Relaxed structures from a DFT study of these cases:
- a 2-atom Mo cluster on monolayer WS2
- a single Mo adatom on monolayer WS2
- a 3-atom Mo cluster on monolayer WS2
- a 4-atom Mo cluster on monolayer WS2
- a 5-atom Mo cluster on monolayer WS2
- a 6-atom Mo cluster on monolayer WS2

They can include metastable forms and reference structures, such as a clean host or a free molecule. Learned potentials proposed many of the starting structures, and made any amorphous part.

A slab (Mo5S32W16, net moment 2 μB), relaxed in r2SCAN+rVV10:
53
Lattice="12.6804 0 0 6.3402 10.9816 0 0 0 21.6" pbc="T T F"
S 4.716 0.877 1.947
S 7.877 0.888 1.942
S 3.143 3.611 1.913
S 6.304 3.614 1.916
S 4.727 6.388 1.891
S 7.914 6.39 1.926
S 11.07 6.383 1.94
S 14.224 6.381 1.909
S 12.609 9.113 1.95
S 15.803 9.148 1.915
S 6.304 9.16 1.913
S 1.568 0.886 1.952
S 11.06 0.929 1.952
S 12.645 3.645 1.956
S 9.479 3.663 1.968
S 9.497 9.125 1.95
W 1.577 2.727 3.5
W 4.722 2.715 3.501
W 7.869 2.719 3.5
W 11.06 2.762 3.511
W 3.156 5.443 3.452
W 6.293 5.447 3.458
W 9.511 5.513 3.506
W 12.637 5.485 3.489
W 7.887 8.236 3.47
W 11.027 8.158 3.524
W 14.217 8.208 3.463
W 17.398 8.22 3.464
W 9.497 10.95 3.525
W 12.626 10.957 3.511
W 15.808 10.97 3.498
W 18.988 10.976 3.504
S 4.72 6.383 5.015
S 7.833 6.422 5.015
S 14.277 6.387 5.005
S 6.288 9.135 5.037
S 15.812 9.123 5.03
S 1.56 0.895 5.071
S 4.725 0.894 5.086
S 7.882 0.887 5.067
S 11.056 0.91 5.067
S 3.151 3.65 5.057
S 6.297 3.647 5.056
S 9.453 3.656 5.106
S 12.672 3.659 5.12
S 9.462 9.062 5.11
S 12.638 9.086 5.072
Mo 9.586 5.703 6.509
Mo 12.494 5.703 6.48
Mo 11.104 7.686 6.518
Mo 11.031 3.803 7.14
S 12.776 7.393 8.263
Mo 10.941 5.809 8.452

A slab (Mo5S32W16), relaxed in PBEsol:
53
Lattice="12.5852 0 0 6.2926 10.8991 0 0 0 21.4378" pbc="T T F"
S 1.57 0.908 1.973
S 4.72 0.897 1.962
S 7.868 0.908 1.974
S 11.012 0.92 1.986
S 3.149 3.624 1.95
S 6.29 3.623 1.95
S 9.441 3.628 1.972
S 12.583 3.627 1.972
S 4.719 6.36 1.956
S 7.867 6.357 1.96
S 11.012 6.361 1.963
S 14.158 6.357 1.961
S 6.29 9.09 1.976
S 9.429 9.086 1.958
S 12.596 9.087 1.959
S 15.733 9.09 1.977
W 9.438 0.006 3.549
W 12.586 0.006 3.548
W 1.589 2.731 3.528
W 4.72 2.715 3.523
W 7.85 2.732 3.53
W 3.151 5.433 3.513
W 6.288 5.434 3.513
W 9.433 5.447 3.529
W 12.591 5.446 3.528
W 4.719 8.169 3.539
W 7.871 8.174 3.533
W 11.012 8.194 3.52
W 14.152 8.173 3.534
W 9.44 10.896 3.535
W 12.584 10.896 3.536
W 11.012 2.739 3.55
S 1.581 0.914 5.105
S 4.719 0.908 5.103
S 7.858 0.914 5.106
S 11.012 0.914 5.118
S 3.158 3.631 5.101
S 6.281 3.631 5.101
S 9.416 3.654 5.137
S 12.608 3.652 5.134
S 4.719 6.344 5.093
S 7.868 6.345 5.111
S 14.156 6.343 5.113
S 11.013 6.377 5.099
S 6.294 9.077 5.107
S 9.442 9.077 5.109
S 12.582 9.076 5.109
S 15.731 9.077 5.108
Mo 12.536 4.44 7.538
Mo 9.473 4.455 7.545
Mo 8.409 6.221 7.461
Mo 13.623 6.195 7.465
Mo 11.018 6.276 7.513

A slab (Mo5S32W16), relaxed in rev-vdW-DF2:
53
Lattice="12.6932 0 0 6.3466 10.9926 0 0 0 21.6218" pbc="T T F"
S 1.584 0.915 1.994
S 4.761 0.906 1.983
S 7.935 0.916 1.995
S 11.106 0.926 2.005
S 3.177 3.657 1.973
S 6.343 3.657 1.974
S 9.52 3.659 1.991
S 12.693 3.659 1.99
S 4.76 6.414 1.982
S 7.932 6.412 1.984
S 11.107 6.414 1.987
S 14.28 6.412 1.984
S 6.344 9.166 1.999
S 9.51 9.165 1.98
S 12.703 9.165 1.981
S 15.869 9.166 2
W 3.178 5.481 3.547
W 6.342 5.481 3.547
W 11.107 8.265 3.549
W 9.519 0.006 3.578
W 12.694 0.006 3.577
W 4.76 2.738 3.554
W 1.603 2.753 3.558
W 7.917 2.754 3.559
W 11.106 2.762 3.575
W 9.512 5.491 3.56
W 12.702 5.491 3.56
W 4.76 8.239 3.571
W 7.939 8.245 3.564
W 14.273 8.244 3.565
W 9.521 10.99 3.565
W 12.692 10.99 3.566
S 1.594 0.921 5.144
S 4.76 0.916 5.142
S 7.926 0.921 5.145
S 3.185 3.66 5.14
S 6.335 3.66 5.141
S 4.76 6.4 5.136
S 11.107 6.428 5.133
S 6.348 9.157 5.147
S 9.524 9.158 5.147
S 12.689 9.157 5.148
S 15.865 9.157 5.148
S 11.107 0.922 5.155
S 9.5 3.681 5.17
S 12.713 3.679 5.168
S 7.936 6.402 5.154
S 14.277 6.4 5.156
Mo 9.54 4.484 7.631
Mo 12.654 4.468 7.622
Mo 13.737 6.236 7.558
Mo 8.483 6.265 7.553
Mo 11.112 6.303 7.57

A slab (Mo5S32W16), relaxed in PBEsol:
53
Lattice="12.5852 0 0 6.2926 10.8991 0 0 0 21.4378" pbc="T T F"
S 3.147 3.618 1.935
S 12.543 3.649 1.947
S 4.756 6.373 1.938
S 14.123 6.374 1.946
S 1.569 0.881 1.958
S 4.725 0.888 1.972
S 7.867 0.902 1.977
S 10.992 0.9 1.955
S 6.329 3.645 1.951
S 9.435 3.638 1.976
S 7.883 6.371 1.977
S 11.003 6.372 1.983
S 6.294 9.071 1.964
S 9.442 9.089 1.991
S 12.588 9.084 1.987
S 15.727 9.08 1.976
W 4.761 2.729 3.488
W 7.871 2.718 3.544
W 11.007 2.701 3.531
W 14.109 2.72 3.468
W 12.572 5.45 3.539
W 6.308 5.452 3.531
W 9.443 5.453 3.55
W 15.734 5.476 3.458
W 4.721 8.173 3.534
W 7.864 8.184 3.549
W 14.162 8.17 3.549
W 15.733 10.897 3.548
W 18.851 10.896 3.517
W 3.144 0.012 3.556
W 6.306 0.001 3.552
W 11.015 8.18 3.558
S 3.134 3.644 4.981
S 4.725 0.916 5.133
S 7.875 0.908 5.119
S 11.02 0.903 5.113
S 9.447 3.622 5.108
S 6.32 3.651 5.144
S 4.717 6.333 5.098
S 14.177 6.326 5.112
S 7.869 6.365 5.11
S 11.013 6.359 5.12
S 6.281 9.093 5.107
S 9.438 9.093 5.124
S 12.596 9.082 5.123
S 15.739 9.076 5.109
S 1.547 0.902 5.15
S 12.561 3.627 5.15
Mo 1.769 2.764 6.559
Mo 4.469 2.908 6.71
Mo 3.257 4.994 6.905
Mo 3.085 1.809 8.369
Mo 3.002 3.968 8.9

A slab (Mo5S32W16), relaxed in rev-vdW-DF2:
53
Lattice="12.6932 0 0 6.3466 10.9926 0 0 0 21.6218" pbc="T T F"
S 1.581 0.892 1.981
S 4.765 0.898 1.992
S 7.935 0.912 1.997
S 11.088 0.909 1.977
S 3.174 3.65 1.957
S 6.382 3.676 1.975
S 9.517 3.669 2
S 12.653 3.678 1.972
S 4.795 6.425 1.96
S 7.949 6.424 2.002
S 11.097 6.424 2.005
S 14.246 6.426 1.968
S 6.349 9.149 1.985
S 9.522 9.166 2.013
S 12.694 9.16 2.006
S 15.862 9.158 1.995
W 14.234 2.746 3.501
W 4.799 2.752 3.52
W 15.869 5.52 3.49
W 19.013 10.988 3.547
W 3.172 0.014 3.584
W 6.36 -0.001 3.579
W 7.939 2.742 3.575
W 11.101 2.724 3.563
W 6.361 5.498 3.563
W 9.524 5.5 3.583
W 12.68 5.496 3.569
W 4.762 8.244 3.562
W 14.282 8.24 3.576
W 7.931 8.254 3.581
W 11.109 8.25 3.588
W 15.868 10.99 3.576
S 3.167 3.68 5.036
S 9.528 3.653 5.15
S 4.756 6.392 5.135
S 14.297 6.386 5.146
S 6.335 9.17 5.147
S 15.872 9.153 5.146
S 1.563 0.912 5.187
S 4.768 0.923 5.164
S 7.942 0.914 5.156
S 11.111 0.908 5.152
S 6.375 3.68 5.182
S 12.668 3.659 5.191
S 7.935 6.419 5.152
S 11.109 6.414 5.16
S 9.52 9.173 5.162
S 12.704 9.16 5.16
Mo 1.79 2.783 6.629
Mo 4.497 2.936 6.813
Mo 3.295 5.021 7.022
Mo 3.096 1.797 8.436
Mo 2.996 3.976 9.005

A slab (Mo6S32W16, net moment 2 μB), relaxed in r2SCAN+rVV10:
54
Lattice="12.6804 0 0 6.3402 10.9816 0 0 0 21.6" pbc="T T F"
S 1.587 0.912 2.012
S 4.755 0.916 1.998
S 7.925 0.923 1.993
S 11.097 0.915 1.999
S 3.174 3.645 1.997
S 12.68 3.639 1.993
S 6.349 3.655 1.988
S 9.505 3.658 1.994
S 4.771 6.412 1.995
S 7.925 6.405 2.001
S 11.075 6.414 1.992
S 14.267 6.407 1.98
S 6.345 9.151 2.012
S 9.507 9.153 2.012
S 12.666 9.165 1.993
S 15.869 9.163 1.993
W 3.193 5.478 3.531
W 12.652 5.475 3.524
W 14.265 8.267 3.526
W 3.176 0.003 3.571
W 6.345 0.016 3.557
W 9.504 0.012 3.558
W 12.676 0.001 3.57
W 1.586 2.745 3.571
W 4.775 2.746 3.554
W 7.926 2.746 3.565
W 11.082 2.743 3.559
W 6.345 5.472 3.555
W 9.502 5.479 3.56
W 4.753 8.234 3.571
W 7.924 8.23 3.572
W 11.095 8.236 3.568
S 14.26 6.409 5.025
S 1.587 0.909 5.13
S 4.765 0.924 5.13
S 7.925 0.919 5.128
S 11.087 0.919 5.128
S 6.342 3.658 5.132
S 9.507 3.658 5.129
S 7.921 6.392 5.128
S 6.345 9.154 5.13
S 9.508 9.154 5.13
S 3.175 3.638 5.168
S 12.676 3.64 5.151
S 4.772 6.413 5.165
S 11.077 6.411 5.152
S 12.666 9.169 5.156
S 15.866 9.165 5.153
Mo 12.94 5.627 6.747
Mo 15.603 5.643 6.718
Mo 14.288 7.941 6.747
Mo 14.262 5.025 8.806
Mo 13.073 7.085 8.825
Mo 15.457 7.086 8.8

A slab (Mo6S32W16, net moment 2 μB), relaxed in r2SCAN+rVV10:
54
Lattice="12.6804 0 0 6.3402 10.9816 0 0 0 21.6" pbc="T T F"
S 4.769 0.882 1.947
S 1.586 0.912 2.015
S 7.942 0.917 1.996
S 11.101 0.904 2.005
S 3.177 3.676 1.964
S 6.341 3.657 2.007
S 9.496 3.659 2.006
S 12.656 3.667 1.975
S 4.778 6.43 1.984
S 7.921 6.41 2.016
S 11.08 6.409 2.005
S 14.248 6.413 1.99
S 9.508 9.141 2.007
S 12.688 9.141 1.998
S 6.347 9.165 2.022
S 15.852 9.152 2.005
W 3.203 0.004 3.548
W 4.747 2.687 3.516
W 14.248 2.775 3.528
W 15.864 5.525 3.521
W 12.692 10.98 3.541
W 12.676 0.009 3.588
W 7.923 2.732 3.571
W 11.085 2.738 3.555
W 6.329 5.498 3.567
W 9.504 5.487 3.577
W 12.666 5.482 3.557
W 7.924 8.239 3.583
W 11.099 8.238 3.569
W 14.271 8.234 3.564
W 17.438 8.243 3.571
W 15.856 10.977 3.57
S 3.184 3.692 5.045
S 4.772 0.903 5.122
S 7.925 0.903 5.132
S 11.091 0.919 5.145
S 9.505 3.653 5.138
S 12.66 3.669 5.116
S 4.749 6.409 5.126
S 7.918 6.4 5.143
S 11.093 6.407 5.135
S 15.851 9.15 5.139
S 6.339 9.157 5.147
S 9.52 9.165 5.134
S 12.688 9.158 5.127
S 1.613 0.953 5.176
S 6.297 3.627 5.152
S 14.274 6.368 5.153
Mo 3.192 3.699 7.434
Mo 4.528 1.311 7.527
Mo 2.008 1.621 7.46
Mo 5.549 3.177 7.53
Mo 13.137 3.61 7.515
Mo 14.237 5.436 7.535

A slab (Mo6S32W16), relaxed in r2SCAN+rVV10:
54
Lattice="12.6804 0 0 6.3402 10.9816 0 0 0 21.6" pbc="T T F"
S 1.588 0.917 1.977
S 4.773 0.921 1.992
S 7.925 0.914 2.002
S 11.075 0.924 1.99
S 3.184 3.674 1.992
S 6.342 3.662 2.012
S 9.506 3.662 2.012
S 12.662 3.671 1.991
S 4.754 6.406 2.002
S 7.925 6.401 2.012
S 11.092 6.404 1.994
S 14.27 6.414 1.989
S 6.338 9.129 1.99
S 9.51 9.13 1.991
S 15.848 9.15 1.997
S 12.69 9.151 1.988
W 14.265 2.775 3.523
W 12.692 5.504 3.549
W 11.113 8.239 3.549
W 9.536 10.966 3.523
W 18.995 10.967 3.52
W 4.754 2.745 3.568
W 7.923 2.739 3.574
W 11.097 2.74 3.571
W 6.334 5.492 3.574
W 9.514 5.493 3.571
W 15.842 5.505 3.563
W 7.922 8.24 3.571
W 14.265 8.236 3.563
W 17.428 8.234 3.562
W 12.688 10.966 3.562
W 15.845 10.976 3.562
S 1.581 0.913 5.029
S 7.925 0.904 5.134
S 6.339 3.66 5.135
S 9.507 3.661 5.131
S 4.746 6.411 5.134
S 7.924 6.403 5.131
S 11.109 6.414 5.123
S 14.261 6.41 5.13
S 12.682 9.146 5.13
S 15.846 9.149 5.128
S 4.772 0.918 5.159
S 11.089 0.918 5.153
S 3.182 3.674 5.159
S 12.662 3.681 5.163
S 6.339 9.145 5.153
S 9.519 9.125 5.164
Mo 2.943 0.089 6.698
Mo 1.548 2.503 6.701
Mo 0.373 0.216 6.878
Mo 2.997 1.728 8.754
Mo 13.319 1.78 8.841
Mo 8.204 10.642 8.84

A slab (Mo6S32W16, net moment 2 μB), relaxed in PBEsol:
54
Lattice="12.5852 0 0 6.2926 10.8991 0 0 0 21.4378" pbc="T T F"
S 4.727 0.877 1.924
S 3.151 3.648 1.928
S 12.563 3.64 1.948
S 1.578 0.906 1.985
S 7.882 0.908 1.961
S 11.018 0.896 1.972
S 6.293 3.632 1.971
S 9.427 3.631 1.972
S 4.746 6.379 1.951
S 7.862 6.362 1.987
S 10.997 6.361 1.975
S 14.139 6.365 1.957
S 6.3 9.097 1.989
S 9.437 9.073 1.976
S 12.59 9.073 1.967
S 15.732 9.083 1.972
W 6.307 0 3.514
W 4.711 2.68 3.489
W 7.86 2.71 3.539
W 11.001 2.715 3.526
W 14.148 2.754 3.502
W 9.433 5.444 3.55
W 12.572 5.442 3.534
W 6.282 5.452 3.542
W 15.744 5.481 3.49
W 4.723 8.181 3.542
W 11.014 8.176 3.544
W 14.163 8.172 3.536
W 9.464 10.897 3.531
W 15.736 10.894 3.542
W 12.583 0.01 3.559
W 7.866 8.179 3.556
S 3.161 3.667 5.023
S 4.734 0.901 5.102
S 7.864 0.898 5.11
S 11.007 0.911 5.121
S 6.25 3.598 5.13
S 9.433 3.622 5.112
S 12.565 3.642 5.1
S 14.169 6.319 5.13
S 4.71 6.359 5.103
S 7.859 6.351 5.119
S 11.011 6.357 5.115
S 6.289 9.088 5.122
S 9.447 9.092 5.118
S 12.594 9.092 5.104
S 15.733 9.08 5.114
S 1.605 0.947 5.156
Mo 2.027 1.627 7.406
Mo 3.196 3.701 7.41
Mo 4.507 1.312 7.477
Mo 5.54 3.171 7.473
Mo 13.06 3.58 7.453
Mo 14.14 5.421 7.463

A slab (Mo6S32W16, net moment 2 μB), relaxed in rev-vdW-DF2:
54
Lattice="12.6932 0 0 6.3466 10.9926 0 0 0 21.6218" pbc="T T F"
S 4.769 0.885 1.946
S 1.592 0.914 2.008
S 7.949 0.916 1.983
S 11.112 0.905 1.992
S 3.18 3.679 1.953
S 6.346 3.661 1.993
S 9.507 3.663 1.994
S 12.671 3.672 1.97
S 4.784 6.435 1.972
S 7.93 6.416 2.008
S 11.093 6.415 1.999
S 14.26 6.419 1.978
S 6.354 9.174 2.01
S 9.518 9.152 1.999
S 12.698 9.151 1.989
S 15.868 9.161 1.992
W 6.361 0 3.544
W 4.754 2.698 3.523
W 14.266 2.778 3.533
W 15.879 5.53 3.521
W 3.202 -0.001 3.562
W 12.69 0.009 3.587
W 7.929 2.733 3.569
W 11.095 2.74 3.556
W 6.336 5.5 3.571
W 9.514 5.491 3.581
W 12.681 5.489 3.567
W 7.932 8.249 3.587
W 11.109 8.247 3.575
W 14.285 8.242 3.565
W 17.456 8.252 3.572
W 15.871 10.987 3.57
S 4.776 0.906 5.145
S 7.934 0.905 5.147
S 3.188 3.698 5.056
S 12.672 3.671 5.141
S 4.753 6.416 5.141
S 12.703 9.169 5.144
S 11.101 0.918 5.159
S 1.617 0.954 5.195
S 6.306 3.631 5.168
S 9.514 3.653 5.152
S 7.926 6.406 5.158
S 11.103 6.413 5.155
S 14.291 6.377 5.167
S 6.343 9.167 5.161
S 9.528 9.169 5.157
S 15.867 9.159 5.152
Mo 2.041 1.647 7.471
Mo 13.171 3.626 7.539
Mo 3.218 3.728 7.468
Mo 4.551 1.329 7.562
Mo 5.577 3.2 7.567
Mo 14.267 5.464 7.565

A slab (Mo6S32W16), relaxed in PBEsol:
54
Lattice="12.5852 0 0 6.2926 10.8991 0 0 0 21.4378" pbc="T T F"
S 1.573 0.908 1.952
S 4.743 0.915 1.959
S 7.866 0.904 1.973
S 10.99 0.915 1.959
S 3.165 3.65 1.959
S 6.294 3.634 1.98
S 9.434 3.635 1.979
S 12.564 3.645 1.956
S 4.716 6.36 1.973
S 7.865 6.353 1.979
S 11.007 6.355 1.959
S 14.166 6.368 1.959
S 6.288 9.06 1.959
S 9.438 9.059 1.956
S 12.597 9.085 1.959
S 15.729 9.082 1.969
W 4.718 2.724 3.541
W 7.863 2.718 3.545
W 11.014 2.719 3.542
W 14.159 2.763 3.493
W 6.285 5.451 3.545
W 9.444 5.452 3.543
W 12.593 5.463 3.52
W 15.724 5.462 3.54
W 7.862 8.179 3.542
W 11.028 8.175 3.52
W 14.158 8.175 3.539
W 17.296 8.173 3.539
W 9.473 10.881 3.493
W 12.593 10.886 3.541
W 15.726 10.892 3.54
W 18.846 10.881 3.497
S 1.573 0.908 4.982
S 4.737 0.915 5.141
S 7.866 0.9 5.113
S 11.005 0.918 5.14
S 3.16 3.645 5.14
S 6.292 3.633 5.111
S 9.435 3.634 5.106
S 12.56 3.656 5.139
S 4.711 6.363 5.113
S 7.865 6.353 5.106
S 11.026 6.365 5.1
S 14.151 6.361 5.108
S 9.447 9.05 5.139
S 6.297 9.072 5.14
S 12.583 9.075 5.109
S 15.727 9.079 5.11
Mo 2.924 0.079 6.635
Mo 1.53 2.491 6.637
Mo 0.344 0.199 6.778
Mo 2.946 1.7 8.705
Mo 13.182 1.75 8.763
Mo 8.112 10.538 8.762

A slab (Mo6S32W16), relaxed in rev-vdW-DF2:
54
Lattice="12.6932 0 0 6.3466 10.9926 0 0 0 21.6218" pbc="T T F"
S 1.59 0.918 1.971
S 4.781 0.923 1.982
S 7.932 0.915 1.994
S 11.084 0.925 1.978
S 3.19 3.679 1.982
S 6.349 3.665 2.004
S 9.515 3.666 2.003
S 12.674 3.676 1.979
S 4.758 6.412 1.994
S 7.932 6.407 2.003
S 11.102 6.41 1.984
S 14.286 6.42 1.981
S 6.343 9.136 1.978
S 9.521 9.138 1.979
S 12.704 9.162 1.98
S 15.863 9.158 1.988
W 14.28 2.783 3.525
W 9.55 10.976 3.525
W 19.009 10.975 3.521
W 4.759 2.748 3.572
W 7.931 2.741 3.578
W 11.108 2.742 3.572
W 6.34 5.498 3.578
W 9.524 5.499 3.576
W 12.703 5.511 3.552
W 15.859 5.51 3.57
W 7.929 8.249 3.572
W 11.124 8.246 3.552
W 14.279 8.244 3.568
W 17.445 8.243 3.566
W 12.701 10.979 3.57
W 15.861 10.986 3.566
S 1.58 0.913 5.032
S 9.518 3.664 5.148
S 7.932 6.41 5.148
S 11.12 6.42 5.141
S 14.274 6.417 5.148
S 12.694 9.153 5.148
S 15.862 9.158 5.146
S 4.778 0.921 5.178
S 7.935 0.905 5.152
S 11.1 0.921 5.172
S 3.187 3.677 5.178
S 6.346 3.664 5.152
S 12.67 3.687 5.178
S 4.752 6.419 5.152
S 9.528 9.13 5.178
S 6.348 9.152 5.172
Mo 2.949 0.086 6.71
Mo 1.549 2.51 6.712
Mo 0.358 0.208 6.874
Mo 2.992 1.725 8.781
Mo 8.203 10.637 8.848
Mo 13.316 1.782 8.851
